Relaxed structures: Pnma GdGaO3(100) on Fd-3m MgSc2S4(110)

2 cells of GdGaO3(100) on 1 of MgSc2S4(110), with [010] along [1-10]; the film is strained by +0.6% and −0.8% in the plane and +0.3% along its normal. The learned potential PET-MAD placed the film on the substrate, for up to three pairs of terminations. DFT then relaxed up to 6 Å on each side of the interface, with the rest of the substrate held and the rest of the film rigid, and the same atoms of each slab alone.

The interface (28 Ga, 28 Gd, 10 Mg, 84 O, 40 S and 20 Sc atoms), relaxed in r2SCAN+rVV10:
210
Lattice="7.5195 0 0 0 10.6342 0 0 0 51.84" pbc="T T F"
S 3.776 6.367 6.719
S 3.757 1.553 7.055
Sc 3.76 4.106 7.239
Mg 3.76 7.926 8.549
S 1.801 9.395 8.794
S 5.714 9.401 8.8
Sc 2.06 1.17 8.897
Sc 5.458 1.175 8.897
S 1.918 3.827 8.851
S 5.599 3.829 8.856
Mg -0.001 5.178 9.123
S 0.001 1.29 10.449
Sc 0 9.346 10.562
S 3.757 1.477 10.669
Sc 3.76 4.069 10.748
S 3.759 6.582 10.771
S 7.518 6.778 10.809
Mg 3.76 0 12.559
Mg 0 2.659 12.559
S 1.991 4.066 12.559
S 5.529 4.066 12.559
Sc 1.88 6.646 12.559
Sc 5.64 6.646 12.559
S 1.769 9.226 12.559
S 5.751 9.226 12.559
S 3.76 6.568 14.328
S 0 6.725 14.328
Sc 3.76 3.988 14.439
Sc 0 9.305 14.439
S 0 1.251 14.55
S 3.76 1.408 14.55
Sc 1.88 1.329 16.319
Sc 5.64 1.329 16.319
S 1.991 3.909 16.319
S 5.529 3.909 16.319
Mg 0 5.317 16.319
Mg 3.76 7.976 16.319
S 1.769 9.383 16.319
S 5.751 9.383 16.319
S 0 1.251 18.088
S 3.76 1.408 18.088
Sc 3.76 3.988 18.199
Sc 0 9.305 18.199
S 3.76 6.568 18.309
S 0 6.725 18.309
Mg 3.773 10.429 19.897
S 1.957 4.067 20.002
S 5.565 4.071 19.977
Mg 0.004 2.634 20.074
Sc 1.872 6.656 20.129
Sc 5.665 6.673 20.146
S 1.734 9.191 20.103
S 5.83 9.223 20.188
S 3.713 1.423 21.749
Sc 3.764 4.083 21.707
S 3.772 6.532 21.882
S 0.017 6.643 21.94
S 0.127 1.135 22.012
Sc 0.102 9.117 22.138
Sc 5.548 1.197 23.344
S 5.781 3.678 23.398
Sc 2.084 1.215 23.567
S 1.916 3.863 23.694
S 1.927 9.461 23.852
S 6.015 9.587 24.177
Mg 7.384 4.892 24.768
Mg 3.924 8.494 24.773
Sc 3.939 4.097 25.008
S 4.003 1.489 25.385
S 5.204 6.316 25.442
O 3.654 9.221 26.64
O 0.16 4.271 26.68
O 3.532 4.166 26.908
O 0.23 9.467 26.864
Gd 5.699 10.312 27.124
O 1.792 1.898 27.462
O 1.879 7.201 27.541
Ga 3.642 2.419 27.715
Ga 0.084 2.561 27.77
O 5.685 2.783 27.761
Gd 5.659 5.019 27.774
Ga 3.728 7.788 27.831
Ga 0.11 7.904 27.857
Gd 1.954 10.322 27.893
O 5.682 8.22 27.988
Gd 1.837 5.069 28.087
O 4.139 0.797 28.684
O 7.108 0.852 28.752
O 4.098 6.214 28.894
O 7.206 6.23 28.877
O 3.428 3.437 29.425
O 0.377 3.534 29.397
O 3.376 8.816 29.437
O 0.393 8.795 29.53
Gd 5.626 2.239 30.062
O 1.893 0.352 30.22
Gd 5.667 7.745 30.206
O 1.889 5.603 30.355
Ga 3.735 10.432 30.449
Ga 0.035 10.454 30.428
O 5.651 4.547 30.546
Ga 0.022 5.107 30.544
Ga 3.752 5.085 30.527
O 5.638 9.969 30.648
Gd 1.889 2.518 30.861
Gd 1.904 7.833 30.879
O 4.131 1.386 31.582
O 7.159 1.393 31.586
O 4.179 6.679 31.631
O 7.127 6.668 31.644
O 0.412 4.024 32.159
O 3.352 4.051 32.153
O 0.412 9.341 32.159
O 3.352 9.369 32.153
Gd 5.646 5.18 32.911
Gd 5.646 10.497 32.911
O 1.905 1.866 33.093
O 1.905 7.183 33.093
Ga 0.008 2.429 33.269
Ga 3.767 2.43 33.269
Ga 0.008 7.746 33.269
Ga 3.767 7.747 33.269
O 5.63 2.991 33.443
O 5.63 8.308 33.443
Gd 1.889 4.997 33.624
Gd 1.889 10.314 33.624
O 4.183 0.806 34.383
O 7.125 0.835 34.377
O 4.183 6.123 34.383
O 7.125 6.152 34.377
O 0.423 3.466 34.926
O 3.363 3.493 34.931
O 0.423 8.783 34.926
O 3.363 8.81 34.931
Gd 5.649 2.336 35.685
Gd 5.649 7.653 35.685
O 1.87 0.332 35.867
O 1.87 5.649 35.867
Ga 0.008 5.086 36.041
Ga 3.768 5.088 36.041
Ga 0.008 10.403 36.041
Ga 3.768 10.405 36.041
O 5.666 4.523 36.215
O 5.666 9.84 36.215
Gd 1.887 2.522 36.398
Gd 1.887 7.839 36.398
O 4.173 1.365 37.152
O 7.111 1.392 37.156
O 4.173 6.682 37.152
O 7.111 6.709 37.156
O 0.412 4.024 37.705
O 3.352 4.051 37.699
O 0.412 9.341 37.705
O 3.352 9.369 37.699
Gd 5.646 5.18 38.457
Gd 5.646 10.497 38.457
O 1.905 1.866 38.639
O 1.905 7.183 38.639
Ga 0.008 2.429 38.815
Ga 3.767 2.43 38.815
Ga 0.008 7.746 38.815
Ga 3.767 7.747 38.815
O 5.63 2.991 38.989
O 5.63 8.308 38.989
Gd 1.889 4.997 39.17
Gd 1.889 10.314 39.17
O 4.183 0.806 39.929
O 7.125 0.835 39.923
O 4.183 6.123 39.929
O 7.125 6.152 39.923
O 0.416 3.501 40.455
O 3.349 3.493 40.458
O 0.416 8.818 40.455
O 3.349 8.81 40.458
Gd 5.645 2.345 41.181
Gd 5.645 7.662 41.181
O 1.886 0.311 41.467
O 1.886 5.628 41.467
Ga 3.792 5.069 41.595
Ga 7.503 5.073 41.595
Ga 3.792 10.387 41.595
Ga 7.503 10.39 41.595
O 5.649 4.507 41.804
O 5.649 9.824 41.804
Gd 1.884 2.568 41.956
Gd 1.884 7.886 41.956
O 4.157 1.407 42.568
O 7.134 1.407 42.57
O 4.157 6.724 42.568
O 7.134 6.725 42.57
O 0.396 3.994 43.266
O 3.377 3.994 43.262
O 0.396 9.312 43.266
O 3.377 9.312 43.262
Gd 5.649 5.114 44.107
Gd 5.649 10.431 44.107
O 1.888 2.101 44.243
Ga 3.898 2.293 44.24
Ga 7.397 2.295 44.242
O 1.888 7.418 44.243
Ga 3.898 7.61 44.24
Ga 7.397 7.612 44.242
O 5.646 2.982 44.61
Gd 1.888 5.238 44.563
O 5.646 8.299 44.61
Gd 1.888 10.555 44.563
O 3.916 0.667 45.198
O 7.38 0.67 45.201
O 3.916 5.984 45.198
O 7.38 5.988 45.201

The strained slab of Pnma GdGaO3(100) alone (28 Ga, 28 Gd and 84 O atoms), relaxed in r2SCAN+rVV10:
140
Lattice="7.5195 0 0 0 10.6342 0 0 0 32" pbc="T T F"
O 0.137 4.164 6.798
O 3.608 4.164 6.798
O 0.137 9.482 6.798
O 3.609 9.481 6.798
O 1.873 1.896 7.431
Gd 5.632 4.95 7.434
O 1.873 7.214 7.432
Gd 5.632 10.269 7.433
O 5.633 2.715 7.729
O 5.633 8.033 7.73
Ga 0.113 2.553 7.767
Ga 3.633 2.554 7.768
Ga 0.113 7.871 7.767
Ga 3.633 7.871 7.768
Gd 1.873 5.047 7.916
Gd 1.873 10.364 7.916
O 4.117 0.873 8.76
O 7.147 0.872 8.76
O 4.117 6.19 8.76
O 7.147 6.189 8.759
O 0.351 3.459 9.439
O 3.396 3.461 9.438
O 0.351 8.776 9.439
O 3.395 8.778 9.438
Gd 5.635 2.298 10.07
Gd 5.635 7.616 10.07
O 1.871 0.309 10.242
O 1.871 5.626 10.242
Ga 0.017 5.099 10.442
Ga 3.728 5.103 10.442
Ga 0.017 10.417 10.442
Ga 3.728 10.42 10.442
O 5.633 4.578 10.529
O 5.633 9.895 10.53
Gd 1.875 2.505 10.838
Gd 1.875 7.822 10.838
O 4.152 1.36 11.572
O 7.121 1.352 11.577
O 4.152 6.677 11.572
O 7.121 6.669 11.577
O 0.397 4.015 12.117
O 3.337 4.042 12.111
O 0.397 9.332 12.117
O 3.337 9.359 12.111
Gd 5.631 5.171 12.869
Gd 5.631 10.488 12.869
O 1.89 1.857 13.051
O 1.89 7.174 13.051
Ga 3.752 2.421 13.227
Ga 7.512 2.42 13.227
Ga 3.752 7.738 13.227
Ga 7.512 7.737 13.227
O 5.615 2.982 13.401
O 5.615 8.299 13.401
Gd 1.873 4.987 13.582
Gd 1.873 10.305 13.582
O 4.168 0.797 14.341
O 7.11 0.825 14.335
O 4.168 6.114 14.341
O 7.11 6.142 14.335
O 0.408 3.456 14.884
O 3.348 3.483 14.889
O 0.408 8.774 14.884
O 3.348 8.8 14.889
Gd 5.634 2.326 15.643
Gd 5.634 7.643 15.643
O 1.855 0.322 15.825
O 1.855 5.639 15.825
Ga 3.753 5.078 15.999
Ga 7.512 5.077 15.999
Ga 3.753 10.395 15.999
Ga 7.512 10.394 15.999
O 5.651 4.514 16.174
O 5.651 9.831 16.174
Gd 1.871 2.512 16.356
Gd 1.871 7.83 16.356
O 4.158 1.355 17.11
O 7.096 1.383 17.114
O 4.158 6.672 17.11
O 7.096 6.7 17.114
O 0.397 4.015 17.663
O 3.337 4.042 17.657
O 0.397 9.332 17.663
O 3.337 9.359 17.657
Gd 5.631 5.171 18.415
Gd 5.631 10.488 18.415
O 1.89 1.857 18.597
O 1.89 7.174 18.597
Ga 3.752 2.421 18.773
Ga 7.512 2.42 18.773
Ga 3.752 7.738 18.773
Ga 7.512 7.737 18.773
O 5.615 2.982 18.947
O 5.615 8.299 18.947
Gd 1.873 4.987 19.128
Gd 1.873 10.305 19.128
O 4.168 0.797 19.887
O 7.11 0.825 19.881
O 4.168 6.114 19.887
O 7.11 6.142 19.881
O 0.401 3.491 20.413
O 3.334 3.484 20.416
O 0.401 8.809 20.413
O 3.334 8.801 20.416
Gd 5.63 2.335 21.139
Gd 5.63 7.652 21.139
O 1.871 0.302 21.425
O 1.871 5.619 21.425
Ga 3.776 5.06 21.553
Ga 7.488 5.064 21.553
Ga 3.776 10.377 21.553
Ga 7.488 10.381 21.553
O 5.634 4.498 21.763
O 5.634 9.815 21.763
Gd 1.869 2.559 21.914
Gd 1.869 7.876 21.914
O 4.142 1.398 22.526
O 7.119 1.398 22.528
O 4.142 6.715 22.526
O 7.119 6.715 22.528
O 0.381 3.985 23.224
O 3.362 3.985 23.22
O 0.381 9.302 23.224
O 3.362 9.302 23.22
Gd 5.633 5.104 24.066
Gd 5.633 10.422 24.066
O 1.873 2.092 24.201
Ga 3.883 2.284 24.198
Ga 7.382 2.286 24.2
O 1.873 7.409 24.201
Ga 3.883 7.601 24.198
Ga 7.382 7.603 24.2
Gd 1.873 5.229 24.521
Gd 1.873 10.546 24.521
O 5.631 2.973 24.568
O 5.631 8.29 24.568
O 3.901 0.658 25.157
O 7.365 0.661 25.16
O 3.901 5.975 25.157
O 7.365 5.978 25.16
